Relaxed structures: Pb3Mo on amorphous SiO2

The learned potential PET-MAD made the oxide and the electrode by melting and quenching. DFT then relaxed the atoms toward forces of 0.1 eV/Å.

A periodic stack of oxide and electrode (Mo12O68Pb34Si34), relaxed in r2SCAN:
148
Lattice="10.5 0 0 0 10.5 0 0 0 27.3063" pbc="T T T"
O 5 5.138 0.239
Si 3.175 8.245 0.363
Si 4.855 3.587 0.67
O 6.365 3.019 0.811
O 9.028 3.726 0.773
Si 10.418 4.586 0.867
Si 5.529 6.484 0.969
O 6.859 9.785 1
O 1.242 3.689 1.139
O 4.255 7.435 1.257
O 2.477 9.341 1.306
Si 7.8 3.012 1.577
O 8.206 1.468 1.795
O 2.2 1.405 1.883
O 3.864 3.504 1.959
Si 2.319 2.992 2.127
O 10.22 5.611 2.101
Si 7.659 0.004 2.203
O 6.387 6.072 2.281
O 8.902 9.54 2.535
Si 2.253 10.409 2.482
O 7.514 3.762 2.991
O 0.876 10.047 3.216
O 6.687 0.169 3.48
Si 7.052 5.232 3.503
Si 9.991 6.121 3.615
Si 10.056 9.24 3.616
O 3.432 10.384 3.591
O 1.96 3.382 3.65
O 10.362 7.678 3.676
O 8.424 5.931 4.038
O 4.501 7.379 4.256
O 5.887 5.104 4.643
O 0.557 5.403 4.606
O 10.208 1.775 4.68
Si 1.786 4.397 4.894
Si 6.429 0.182 5.074
Si 4.595 5.97 5.124
O 9.543 9.73 5.076
Si 3.555 0.222 5.171
O 3.211 5.13 5.181
O 5.015 0.947 5.375
Si 9.324 0.735 5.636
Si 4.838 8.254 5.63
O 6.212 9.13 5.562
O 2.275 1.061 5.662
O 7.716 0.903 5.793
Si 0.895 1.89 5.86
O 3.643 9.3 5.974
O 1.329 3.427 6.129
O 4.897 6.854 6.512
O 10.36 1.079 6.898
Pb 10.428 8.504 8.293
Pb 8.492 3.021 8.968
Pb 8.331 6.416 9.581
Pb 1.128 1.659 9.678
Pb 5.861 8.352 9.695
Pb 2.671 9.2 9.684
Pb 5.447 4.667 9.899
Pb 8.633 10.336 10.219
Pb 0.538 4.752 10.65
Pb 6.159 1.808 10.959
Pb 0.208 8.207 11.334
Pb 3.558 6.514 11.408
Mo 7.998 4.32 11.582
Mo 9.576 2.118 11.776
Mo 6.566 6.364 12.227
Pb 1.704 0.246 12.428
Pb 6.224 9.5 12.52
Mo 9.117 6.3 12.63
Mo 5.671 4.102 12.958
Pb 2.334 3.218 13.161
Mo 9.148 10.193 13.313
Mo 7.678 2.232 13.59
Mo 9.909 4.06 13.551
Pb 1.429 6.221 13.934
Mo 10.364 1.528 14.444
Pb 4.639 7.075 14.42
Pb 4.851 1.199 14.479
Mo 7.591 4.904 14.465
Pb 7.934 7.826 14.725
Pb 0.665 9.13 15.162
Mo 7.764 0.405 15.298
Pb 4.787 4.13 15.711
Mo 8.776 2.73 15.907
Pb 1.644 2.628 16.564
Pb 5.223 9.423 16.633
Pb 10.226 5.294 16.756
Pb 2.679 5.795 17.201
Pb 7.252 5.114 17.43
Pb 10 0.536 17.607
Pb 6.762 1.918 17.841
Pb 8.547 8.226 17.766
Pb 2.209 8.935 17.759
Pb 3.536 1.08 18.54
Pb 5.37 7.112 18.834
Pb 4.586 4.006 19.026
Pb 6.423 9.927 19.503
O 10.216 7.527 20.081
O 0.601 2.111 20.683
O 0.063 4.871 20.848
O 1.317 9.862 21.074
Si 0.262 8.601 21.245
Si 10.066 6.351 21.275
Si 10.459 3.382 21.512
Si 1.215 0.92 21.655
O 8.91 3.04 21.733
O 9.392 9.263 21.807
O 8.579 6.235 21.933
O 0.559 7.291 22.241
O 2.537 1.659 22.29
O 6.359 2.94 22.392
O 3.41 6.983 22.538
O 6.221 7.379 22.643
O 7.98 0.702 22.66
Si 7.844 2.296 22.674
O 0.145 0.771 22.883
O 0.76 3.468 22.934
O 3.177 4.362 22.94
Si 9.313 10.356 22.986
Si 7.53 6.537 23.142
Si 2.295 3.01 23.215
Si 4.761 7.494 23.349
Si 3.143 5.808 23.696
O 6.907 5.201 23.781
Si 6.483 3.671 23.883
O 4.572 8.993 23.901
O 7.857 2.829 24.241
O 8.284 7.308 24.335
O 9.318 9.705 24.44
O 4.506 6.316 24.5
O 2.657 2.584 24.73
O 5.206 3.354 24.78
O 1.913 5.826 24.75
O 4.52 0.78 25.129
Si 9.234 8.286 25.197
Si 4.803 9.714 25.328
Si 4.117 2.31 25.376
O 0.186 7.643 25.387
O 6.337 9.485 25.774
Si 1.118 6.489 26.012
O 3.845 9.055 26.442
O 8.626 8.599 26.66
O 0.204 5.391 26.79
O 4.053 2.658 26.933
Si 7.074 8.802 27.042
O 2.123 7.173 27.077
O 6.497 7.32 27.299

A periodic stack of oxide and electrode (Mo12O68Pb34Si34), relaxed in r2SCAN:
148
Lattice="10.5 0 0 0 10.5 0 0 0 27.9968" pbc="T T T"
O 4.184 2.069 0.051
O 7.135 8.911 0.726
Si 8.524 8.076 0.827
Si 5.652 9.461 0.996
O 2.133 0.809 1.069
Si 4.766 1.905 1.547
O 9.504 9.168 1.464
O 5.54 0.486 1.629
O 8.766 6.731 1.731
O 5.107 8.341 2.002
O 5.402 3.34 2.083
O 10.446 0.862 2.226
O 0.915 6.57 2.301
O 3.116 4.949 2.371
Si 1.522 1.209 2.552
O 3.478 2.18 2.622
Si 9.476 10.198 2.688
Si 9.883 6.183 2.795
Si 4.027 3.736 2.947
O 9.834 4.573 2.992
Si 2.281 6.171 3.099
O 8.018 0.296 3.168
O 1.112 2.657 3.255
O 3.306 7.372 3.428
Si 4.82 7.937 3.512
O 2.093 0.115 3.636
Si 10.276 3.319 3.934
O 10.071 9.462 3.997
O 8.903 2.494 4.211
O 9.528 6.81 4.241
O 5.833 6.863 4.237
O 5.024 9.286 4.397
Si 7.933 1.226 4.526
O 4.24 4.021 4.498
O 1.75 5.723 4.535
O 6.385 1.636 4.913
Si 2.372 0.107 5.239
O 3.505 1.302 5.372
O 0.338 3.726 5.417
Si 9.97 9.876 5.557
O 8.676 0.37 5.72
Si 6.177 6.697 5.845
Si 9.386 6.943 5.842
O 0.878 0.134 5.937
Si 5.051 1.526 5.911
Si 1.216 5.009 5.86
O 3.103 9.337 6.003
Si 4.741 9.286 6.011
Si 4.22 4.279 6.104
O 7.787 6.59 6.146
O 9.691 8.472 6.335
O 5.312 5.439 6.395
O 0.079 6.012 6.53
O 2.664 4.606 6.59
O 5.505 7.992 6.604
O 5.333 0.13 6.714
O 4.879 2.919 6.734
Pb 2.544 2.657 9.342
Pb 7.737 0.865 9.617
Pb 7.196 8.166 9.649
Pb 9.931 3.447 9.89
Pb 3.944 5.865 9.907
Pb 0.724 6.274 9.948
Pb 4.567 9.818 10.422
Pb 6.906 5.075 10.587
Pb 5.228 2.462 11.001
Pb 9.691 9.003 11.421
Pb 1.222 1.158 11.736
Mo 2.208 4.174 11.877
Pb 2.661 7.87 12.028
Pb 8.545 1.994 12.338
Pb 9.563 5.544 12.413
Pb 6.232 7.667 12.446
Mo 4.331 5.034 12.756
Pb 4.179 0.305 13.446
Mo 0.322 3.191 13.782
Mo 2.833 2.874 13.889
Mo 0.159 7.769 14.049
Mo 1.849 5.669 14.07
Pb 5.874 3.036 14.25
Pb 8.545 10.01 14.262
Mo 4.225 6.88 14.479
Mo 2.248 8.452 14.93
Pb 0.968 0.591 15.24
Mo 9.921 5.506 15.306
Pb 6.971 6.098 15.39
Pb 5.782 9.344 15.617
Mo 3.658 4.714 15.739
Pb 8.565 2.911 16.047
Mo 1.145 3.628 16.016
Mo 1.713 6.507 16.422
Pb 3.717 2.012 16.834
Pb 9.475 8.027 16.791
Pb 8.091 0.17 17.598
Pb 4.354 7.252 17.823
Pb 5.865 4.525 17.891
Pb 1.727 9.194 17.915
Pb 9.971 4.979 18.239
Pb 0.601 1.706 18.381
Pb 4.842 10.269 18.54
Pb 2.584 4.577 18.705
Pb 8.047 2.804 19.332
Pb 4.707 2.574 20.025
O 8.435 9.282 20.496
O 0.805 8.492 21.101
O 6.372 7.766 21.317
Si 9.864 9.189 21.38
O 10.231 0.253 21.573
O 3.616 8.289 21.586
O 2.027 6.285 21.792
Si 7.554 8.776 21.817
O 4.601 5.859 22.021
Si 2.049 7.893 21.965
Si 4.96 7.455 22.087
O 0.359 2.622 22.466
O 9.009 8.384 22.562
O 2.636 3.966 22.705
Si 3.15 5.491 22.668
Si 10.361 1.145 22.887
O 6.814 9.728 22.937
Si 1.196 3.65 23.398
O 5.232 7.842 23.642
O 1.818 8.215 23.55
O 0.336 4.995 23.742
O 9.031 1.092 23.874
O 0.781 0.392 24.039
O 3.187 6.095 24.185
Si 6.117 9.051 24.266
O 1.49 2.937 24.809
Si 2.374 7.356 24.831
O 9.229 6.677 25.041
Si 9.986 0.43 25.071
O 5.108 10.006 25.107
Si 10.491 5.665 25.2
O 7.244 8.431 25.251
O 9.604 9.458 25.587
O 1.191 6.652 25.687
Si 8.742 8.07 25.749
O 3.201 8.321 25.821
O 10.173 1.581 26.213
Si 0.626 2.921 26.177
O 10.35 4.371 26.224
Si 3.99 9.668 26.258
O 2.921 0.372 26.523
O 1.721 2.704 27.338
O 8.847 7.68 27.308
O 4.785 9.416 27.641
Si 2.703 1.47 27.71
